Relaxed structures: amorphous Si69La12Ca10Na9 oxide

A learned potential made each cell by melting and quenching, and DFT then relaxed it at 0 K.

A cell of the glass, with its volume free (Ca4La5Na3O65Si26), relaxed in r2SCAN+rVV10:
103
Lattice="11.3061 0 0 0 11.3061 0 0 0 11.3061" pbc="T T T"
Si 3.323 6.789 0.042
O 9.959 4.196 0.09
O 4.575 5.809 0.093
Si 2.912 0.306 0.224
O 1.668 1.292 0.485
O 5.005 2.587 0.473
Ca 0.145 7.773 0.937
O 8.51 8.307 1.044
O 3.326 7.792 1.357
O 3.798 0.498 1.611
La 6.254 5.089 1.608
Si 9.893 3.998 1.722
Si 4.846 1.747 1.941
Ca 8.474 1.466 2.123
O 10.707 2.625 2.053
O 8.371 3.833 2.205
O 11.282 9.554 2.215
O 10.674 5.285 2.442
O 6.292 1.411 2.467
Si 8.021 8.103 2.575
La 1.606 1.86 2.72
O 1.563 6.629 2.788
O 7.389 6.665 2.797
Si 3.152 7.124 2.825
O 6.979 9.314 2.888
O 4.009 2.661 3.001
O 4.206 5.946 3.032
Si 0.649 5.463 3.452
Si 10.377 9.589 3.497
O 9.338 8.301 3.564
O 9.345 10.907 3.574
O 1.366 4.032 3.719
O 3.205 8.344 3.923
O 4.848 10.458 3.927
O 2.238 10.913 4.148
Si 6.255 9.663 4.299
Si 3.445 9.855 4.406
Ca 3.752 4.348 4.498
O 0.303 1.156 4.6
O 8.459 1.794 4.599
Na 6.025 1.646 4.746
Si 8.586 0.225 4.894
O 0.083 6.005 4.896
O 11.268 9.761 4.88
O 7.101 10.88 5.006
Na 7.631 6.504 5.081
O 6.007 8.38 5.199
Si 0.877 11.074 5.153
La 10.289 3.166 5.292
O 2.638 5.959 5.456
O 5.689 5.309 5.578
Si 1.194 6.047 6.137
O 3.528 9.727 6.055
O 8.938 4.681 6.273
O 9.361 11.252 6.281
O 4.977 3.002 6.528
La 4.331 7.341 6.555
O 1.471 11.128 6.667
O 0.75 4.662 6.943
Si 5.518 4.553 6.988
O 11.088 2.318 7.206
Si 2.945 10.743 7.207
O 3.967 0.695 7.317
O 2.457 2.767 7.276
O 1.192 7.164 7.277
O 7.838 9.433 7.422
O 8.133 6.807 7.501
Si 3.948 2.298 7.612
Si 8.343 5.187 7.651
Si 9.035 10.49 7.669
Si 0.961 3.224 7.765
O 4.376 5.301 7.819
O 6.881 4.473 7.908
O 5.83 7.822 8.227
Si 7.389 8.091 8.218
O 10.333 9.657 8.16
O 2.983 9.879 8.544
O 8.592 0.272 8.787
O 9.283 4.933 8.973
O 4.538 2.746 9.054
O 0.901 3.598 9.319
La 0.644 6.006 9.261
Na 5.755 5.918 9.57
Si 11.104 9.943 9.568
O 0.437 0.057 9.673
O 7.97 8.172 9.741
O 0.938 8.716 9.791
Si 2.523 9.163 9.905
O 6.518 1.317 9.989
O 3.411 7.822 10.039
Si 7.936 0.566 10.258
O 3.935 0.678 10.332
Si 5.047 1.851 10.308
Ca 11.091 1.97 10.588
Si 9.13 5.391 10.579
O 10.169 6.632 10.697
O 10.059 9.529 10.763
Si 8.503 9.092 10.947
O 7.602 5.481 11.031
O 7.59 10.438 10.987
O 8.924 1.398 11.185
O 1.81 6.215 11.237
O 2.586 10.058 11.247

A cell of the glass, with its volume free (Ca4La4Na4O64Si26), relaxed in r2SCAN+rVV10:
102
Lattice="11.2296 0 0 0 11.2296 0 0 0 11.2296" pbc="T T T"
O 8.864 7.341 0.207
O 6.477 4.203 0.323
O 4.769 2.119 0.539
Si 4.933 3.689 0.476
O 10.56 1.132 0.562
O 8.593 9.958 0.599
O 8.233 2.305 0.684
O 4.653 8.171 0.7
Si 0.857 0.711 1.139
O 0.611 4.461 1.506
Si 9.369 1.619 1.602
O 6.4 9.883 1.626
O 4.182 4.428 1.735
Ca 1.265 6.6 1.812
O 0.761 10.568 1.926
Si 4.988 9.157 1.985
O 3.808 10.233 2.043
O 1.258 1.965 2.14
Na 9.408 5.185 2.176
Si 7.945 10.164 2.233
O 8.78 0.36 2.367
O 10.038 2.775 2.538
Si 0.395 3.277 2.536
O 10.545 6.97 2.861
O 8.634 8.847 2.961
Si 4.526 4.38 3.341
O 5.196 8.153 3.273
O 6.137 4.17 3.393
O 2.546 7.765 3.389
Si 9.793 8.032 3.764
O 7.152 10.562 3.819
La 1.726 9.978 3.896
O 7.597 2.059 3.981
O 0.695 3.809 4.047
O 4.155 5.793 4.013
O 3.725 3.217 4.13
Si 3.934 7.403 4.118
O 5.178 1.08 4.151
Si 6.718 0.754 4.41
O 8.492 4.568 4.379
O 2.608 0.738 4.487
Si 7.178 3.554 4.473
O 10.741 8.894 4.748
Si 3.811 1.707 4.76
O 8.746 7.175 4.89
Ca 6.741 8.518 5.151
Si 9.01 5.667 5.449
Si 0.312 4.229 5.529
O 10.629 5.59 5.631
O 4.177 8.001 5.584
O 6.608 3.509 5.943
O 6.856 0.517 6.043
O 9.433 0.819 6.225
O 10.602 3.152 6.277
O 4.045 1.838 6.419
O 1.66 4.509 6.37
O 0.77 0.926 6.481
O 1.661 9.569 6.463
O 8.347 9.583 6.517
Si 8.216 11.149 6.796
O 8.356 5.455 6.927
Si 10.625 1.659 6.955
O 6.545 7.373 7.186
La 10.51 8.494 7.176
Si 1.275 10.863 7.342
Ca 3.223 8.196 7.596
Si 7.112 6.061 7.848
Si 3.42 1.549 7.898
La 6.522 2.312 7.859
Si 2.149 4.354 7.89
O 2.615 0.156 8.12
O 3.418 5.359 8.064
O 1.148 7.318 8.196
O 7.872 0.287 8.331
O 2.473 2.824 8.276
O 5.945 4.927 8.258
Na 6.915 9.314 8.345
O 0.055 10.374 8.283
O 10.45 1.851 8.513
Na 9.939 3.997 8.573
O 4.637 1.463 8.939
O 1.047 4.779 9.006
Si 4.631 5.329 9.151
O 7.803 6.223 9.309
O 7.895 3.188 9.446
O 10.336 6.279 9.42
O 9.107 9.058 9.396
Si 0.772 6.388 9.463
O 4.45 9.357 9.489
O 4.819 6.819 9.684
Ca 9.776 0.096 9.75
O 4.218 4.293 10.322
Si 9.019 6.171 10.351
Si 5.162 8.237 10.401
O 6.756 8.541 10.42
Si 8.348 8.765 10.779
Na 1.705 3.372 10.925
O 1.401 6.722 10.854
Si 7.86 3.569 10.981
La 3.971 0.129 11.057
O 1.839 0.823 11.099
O 9.004 4.758 11.179

A cell of the glass, with its volume free (Ca3La5Na3O64Si26), relaxed in r2SCAN+rVV10:
101
Lattice="11.3806 0 0 0 11.3806 0 0 0 11.3806" pbc="T T T"
O 7.303 9.36 0.19
O 5.924 3.544 0.272
Si 7.574 7.74 0.39
La 4.509 9.035 0.365
Si 8.202 10.73 0.354
O 8.533 3.742 0.515
La 0.368 9.42 0.634
Si 10.123 3.569 0.761
O 9.716 10.473 0.81
O 10.764 5.062 0.935
Si 0.486 6.223 0.968
O 8.959 7.422 1.049
O 1.963 5.477 1.091
O 4.166 11.019 1.249
Si 7.14 3.755 1.327
O 6.208 7.39 1.27
O 7.497 0.255 1.499
O 4.507 5.484 2.009
O 3.102 7.726 1.956
O 0.258 7.292 2.138
O 10.367 2.801 2.178
O 7.065 5.159 2.172
Si 3.032 6.137 2.165
Si 5.886 6.245 2.388
O 7.182 2.665 2.498
O 1.103 10.106 2.723
Si 7.075 1.09 2.845
O 1.206 1.355 2.76
Si 4.569 10.993 2.789
O 5.316 9.533 3.007
O 5.531 0.822 3.193
Si 0.126 2.476 3.266
La 9.411 7.111 3.34
Na 9.375 10.618 3.277
Si 1.694 11.371 3.519
O 0.93 3.812 3.629
O 2.528 5.83 3.695
O 7.85 8.839 3.685
O 5.895 7.05 3.779
O 3.272 11.13 3.76
Ca 1.83 8.172 4.016
O 7.958 0.759 4.136
Si 6.275 8.667 4.075
O 10.683 1.82 4.519
O 10.949 8.575 4.517
Si 1.945 4.601 4.662
O 8.746 5.768 4.955
O 1.144 0.077 5.062
O 3.111 3.522 5.09
O 5.922 9.103 5.557
O 10.074 10.861 5.65
Si 11.167 0.744 5.655
O 5.526 2.431 5.815
O 1.154 5.211 5.873
Si 10.616 9.307 5.886
La 7.747 2.185 6.018
O 2.721 8.373 6.126
Si 4.167 3.12 6.28
Na 7.729 10.111 6.289
Si 8.638 5.138 6.405
O 9.48 3.784 6.575
O 9.374 8.567 6.609
O 7.078 4.621 6.675
O 0.398 9.378 6.975
O 11.22 1.454 7.061
O 4.483 4.536 7.068
Ca 4.761 9.721 7.309
O 3.451 2.142 7.394
Ca 0.271 3.908 7.37
Si 1.81 8.673 7.378
O 8.937 6.172 7.617
Si 5.883 4.961 7.735
Si 9.105 7.721 7.968
O 6.481 11.115 7.963
O 5.903 6.526 8.09
O 8.356 1.524 8.225
O 2.574 9.87 8.222
O 7.719 8.425 8.42
O 1.464 7.531 8.487
Si 2.929 2.064 8.935
Si 7.213 0.67 9.021
O 1.41 2.546 9.012
O 6.148 4.116 9.094
O 0.167 5.284 9.123
Si 6.449 7.654 9.113
O 10.299 7.793 9.06
La 10.567 1.263 9.308
Si 0.252 6.837 9.323
O 5.249 8.655 9.436
O 3.071 0.553 9.547
Si 2.143 10.605 9.624
O 6.164 1.603 9.858
O 3.904 2.988 9.926
O 0.557 10.868 9.852
Si 5.528 3.054 10.147
O 8.183 0.029 10.243
O 7.179 6.959 10.399
Na 1.461 4.01 10.641
O 2.458 9.598 10.846
O 10.817 2.774 10.967
O 0.526 7.118 10.96

A cell of the glass, with its volume free (Ca4La4Na4O64Si26), relaxed in r2SCAN+rVV10:
102
Lattice="11.2914 0 0 0 11.2914 0 0 0 11.2914" pbc="T T T"
O 3.083 5.843 0.07
Si 8.236 10.498 0.074
O 0.501 6.307 0.21
Si 3.798 9.17 0.228
O 4.401 2.374 0.29
Ca 9.143 2.37 0.286
O 1.652 1.011 0.416
O 2.394 8.379 0.39
O 8.431 4.701 0.643
Si 0.767 2.255 0.93
O 7.015 2.65 1.54
O 4.717 9.432 1.522
O 7.704 9.893 1.461
La 3.891 4.548 1.588
La 5.372 0.658 1.726
O 10.842 1.613 1.827
Si 7.327 4.206 1.795
O 6.15 5.313 1.792
O 1.702 3.104 2.024
Na 10.54 6.374 2.008
La 6.547 7.864 2.038
O 3.671 1.715 3.147
O 8.719 7.415 3.068
Si 10.934 0.768 3.231
O 8.23 4.346 3.158
Si 2.224 2.325 3.386
O 3.594 5.959 3.382
O 10.791 10.522 3.416
Na 8.804 9.755 3.54
O 1.16 1.173 3.781
O 5.546 0.045 3.956
O 6.543 8.832 4.033
O 9.731 1.564 4.056
O 2.307 3.428 4.576
Si 8.981 7.041 4.601
Si 7.78 4.461 4.697
O 10.443 6.294 4.723
Si 6.19 10.156 4.824
O 6.289 3.846 4.908
Si 3.265 6.301 4.897
O 7.849 5.998 5.177
O 1.676 6.448 5.227
Ca 3.526 0.429 5.428
O 4.093 7.602 5.411
Si 9.757 2.263 5.49
Na 0.533 10.44 5.508
O 8.782 3.561 5.601
O 9.046 8.334 5.612
O 7.564 10.71 5.562
O 11.218 2.691 5.902
Si 3.022 3.704 6.006
O 3.742 5.132 5.962
Si 0.24 6.336 5.972
O 5.112 9.946 6.057
O 4.263 2.62 6.152
O 2.542 9.652 6.188
Si 5.82 3.09 6.265
O 6.598 1.701 6.418
Si 3.915 8.876 6.363
O 1.712 0.947 6.642
O 9.153 1.248 6.644
Si 7.684 0.541 6.703
O 0.043 7.827 6.692
Si 9.886 8.56 7.005
Si 0.932 2.238 7.143
O 11.27 5.285 7.118
O 2.031 3.501 7.25
O 10.351 10.018 7.417
O 6.112 4.087 7.504
Na 9.063 3.454 7.962
O 4.02 8.517 7.965
O 9.112 7.773 8.214
Ca 1.485 8.983 8.229
O 7.408 11.278 8.198
O 0.03 2.315 8.467
O 5.013 6.229 8.722
O 6.591 8.297 8.669
Si 5.52 4.72 8.887
Si 5.076 7.813 8.982
Ca 10.341 0.317 9.054
O 5.558 1.607 9.231
O 4.26 3.832 9.379
La 0.463 4.851 9.371
O 1.736 7.073 9.394
Si 8.038 8.1 9.372
Si 7.036 1.001 9.458
O 2.958 1.514 9.512
O 8.243 2.034 9.53
O 9.411 4.92 9.53
O 1.167 10.777 9.539
Si 4.293 2.309 9.979
O 6.735 4.663 9.954
O 8.505 9.385 10.197
Si 2.247 0.304 10.362
Si 8.168 5.296 10.421
O 7.918 6.918 10.511
O 4.739 8.274 10.494
O 6.894 0.093 10.831
O 3.507 10.661 10.892
Si 1.902 6.931 11.018
O 0.06 3.181 11.161
O 9.487 0.176 11.256

A cell of the glass, with its volume free (Ca4La5Na3O65Si26), relaxed in r2SCAN+rVV10:
103
Lattice="11.3038 0 0 0 11.3038 0 0 0 11.3038" pbc="T T T"
O 7.133 4.173 0.284
O 3.275 2.078 0.38
La 7.029 9.463 0.611
Si 10.431 10.399 0.693
O 0.34 3.079 0.994
Si 5.69 4.357 0.993
O 8.02 7.019 1.057
O 0.37 9.44 1.069
Si 1.917 9.071 1.201
O 7.421 0.275 1.664
Si 3.628 2.385 1.939
O 5.797 5.687 1.888
O 2.121 7.623 1.895
O 5.089 3.154 1.975
O 2.599 10.183 2.166
O 9.93 10.903 2.162
Si 0.87 3.658 2.344
O 1.001 5.283 2.318
Si 7.096 6.628 2.284
Si 8.629 0.392 2.696
O 2.434 3.149 2.725
O 6.485 8.096 2.679
O 3.846 1.061 2.827
O 9.009 1.992 2.894
Si 1.345 6.708 2.979
O 5.159 10.21 2.992
Si 3.632 10.766 3.234
O 11.23 7.413 3.337
Na 6.159 1.285 3.417
O 7.799 6.044 3.606
O 11.289 3.241 3.666
Si 5.637 8.874 3.808
Si 9.798 2.736 4.122
O 4.305 8.036 4.059
O 8.116 11.12 4.139
O 2.267 6.444 4.316
O 9.093 8.721 4.341
O 8.975 4.022 4.602
Si 10.429 7.868 4.697
O 3.2 10.687 4.747
Ca 2.928 1.823 5.016
Si 8.511 5.526 4.961
Si 3.676 6.928 5.052
O 6.585 9.2 5.055
Si 8.13 9.804 5.123
O 1.001 0.699 5.246
O 9.866 1.648 5.312
O 9.876 6.422 5.332
O 5.208 1.506 5.377
O 4.682 5.807 5.501
O 0.116 8.649 5.654
Na 1.218 5.049 6.036
Si 11.198 1.349 6.2
O 7.659 5.615 6.311
O 3.221 7.833 6.352
La 1.654 10.063 6.441
O 2.841 3.607 6.516
O 8.522 10.059 6.633
O 0.34 2.839 6.704
Si 5.819 1.639 6.818
O 7.351 2.196 6.899
O 11.064 0.371 7.488
La 5.657 5.234 7.524
O 2.736 1.145 7.596
O 4.958 2.814 7.641
Si 3.291 2.669 7.693
O 9.427 3.596 7.729
O 5.7 0.373 7.838
Ca 9.368 6.08 7.901
Si 3.006 7.457 7.943
Si 11.053 3.563 8.049
O 1.391 7.612 8
O 0.158 5.097 8.051
Si 8.207 2.632 8.211
O 3.623 6.08 8.411
O 3.631 8.75 8.707
La 9.269 10.478 8.73
O 10.089 7.977 8.859
O 7.235 3.657 9.047
O 0.63 9.806 9.066
O 8.753 1.486 9.164
Si 0.385 8.179 9.189
O 0.154 2.692 9.346
O 3.065 3.056 9.313
O 7.149 6.118 9.377
Si 5.629 0.292 9.458
La 1.356 0.7 9.616
Na 1.703 5.333 9.746
O 4.208 10.896 9.925
O 6.9 10.767 9.955
O 5.388 1.795 10.129
Si 7.706 4.824 10.15
Si 3.97 9.287 10.21
O 9.304 4.882 10.343
Si 4.166 2.785 10.481
O 0.695 7.319 10.506
O 10.789 0.35 11.035
O 4.628 4.254 11.036
O 5.149 8.599 10.992
Ca 9.918 2.58 11.051
O 2.593 9.297 11.065
Ca 9.897 7.039 11.186
O 9.337 9.473 11.224

A cell of the glass, with its volume free (Ca4La4Na4O64Si26), relaxed in r2SCAN+rVV10:
102
Lattice="11.1534 0 0 0 11.1534 0 0 0 11.1534" pbc="T T T"
Si 8.309 0.698 0.375
O 5.495 4.011 0.367
Si 5.858 10.062 0.607
Si 3.939 3.502 0.721
O 2.782 4.596 0.679
Si 9.254 5.863 0.698
O 7.942 4.96 0.846
O 10.605 4.942 0.924
O 7.289 10.736 1.041
O 5.812 6.432 1.319
O 8.501 1.913 1.35
Si 6.413 4.899 1.432
O 9.242 7.147 1.679
Na 2.765 6.565 1.819
O 5.248 9.665 2.095
O 4.042 2.857 2.209
O 0.31 8.651 2.216
O 0.277 2.83 2.263
Si 11.058 4.42 2.432
O 2.735 9.317 2.631
O 0.881 0.135 2.721
Si 9.961 8.18 2.69
O 6.4 4.32 2.899
O 3.622 0.525 2.997
Si 1.213 9.738 3.028
O 0.985 5.307 3.147
O 9.11 9.438 3.068
Si 4.054 10.137 3.125
O 6.096 1.234 3.207
O 9.596 4.668 3.281
Si 0.551 1.63 3.379
Si 4.586 1.814 3.36
La 7.932 2.678 3.429
Na 2.807 4.103 3.786
La 7.141 10.192 3.788
O 10.19 1.381 3.972
O 3.203 6.505 4.014
O 10.222 7.214 4.009
Si 9.402 5.844 4.424
O 1.539 2.113 4.504
O 1.108 9.294 4.62
O 4.727 9.925 4.571
O 7.903 6.338 4.661
O 4.356 2.485 4.797
Ca 1.136 6.758 4.915
O 8.238 0.422 5.246
O 5.501 6.486 5.36
Si 3.892 6.684 5.431
Si 9.771 0.817 5.454
O 7.8 3.536 5.646
Na 5.634 4.142 5.697
O 10.176 5.358 5.704
Si 6.944 7.082 5.736
O 7.017 8.677 5.683
O 10.749 10.803 5.991
Si 1.007 10.01 6.099
O 3.35 7.955 6.241
Ca 2.827 1.888 6.329
O 3.467 5.266 6.265
O 9.906 2.068 6.463
O 2.284 10.816 6.598
O 1.012 5.293 6.845
Si 8.636 3.011 6.89
La 4.795 9.879 6.911
O 0.684 8.813 7.21
Si 10.543 5.242 7.332
O 7.267 6.642 7.29
Na 8.665 9.026 7.341
Si 2.473 4.962 7.522
O 9.392 4.149 7.76
O 10.031 6.789 7.815
O 7.653 2.091 7.861
O 4.28 0.858 8.047
O 7.032 10.576 7.976
O 2.53 3.475 8.081
O 5.639 4.66 8.097
O 4.98 7.392 8.24
Si 6.141 6.135 8.361
O 9.527 0.253 8.582
Si 7.901 0.611 8.57
O 2.709 6.071 8.724
Si 1.097 8.879 8.778
O 2.749 8.772 8.965
O 0.052 5.123 9.103
Si 3.598 7.341 9.114
Ca 5.525 2.701 9.15
Si 10.542 6.569 9.349
O 0.636 10.28 9.445
O 0.457 7.734 9.705
Si 10.669 0.346 9.775
La 2.958 0.457 9.772
O 0.541 1.566 9.901
O 6.549 6.355 9.924
O 7.519 1.062 10.115
Ca 1.349 3.68 10.272
O 9.344 6.543 10.394
O 3.634 2.455 10.658
O 4.1 7.257 10.664
O 4.781 10.831 10.901
Si 5.711 7.177 11.043
O 9.76 0.023 11.096
O 6.31 8.658 11.082
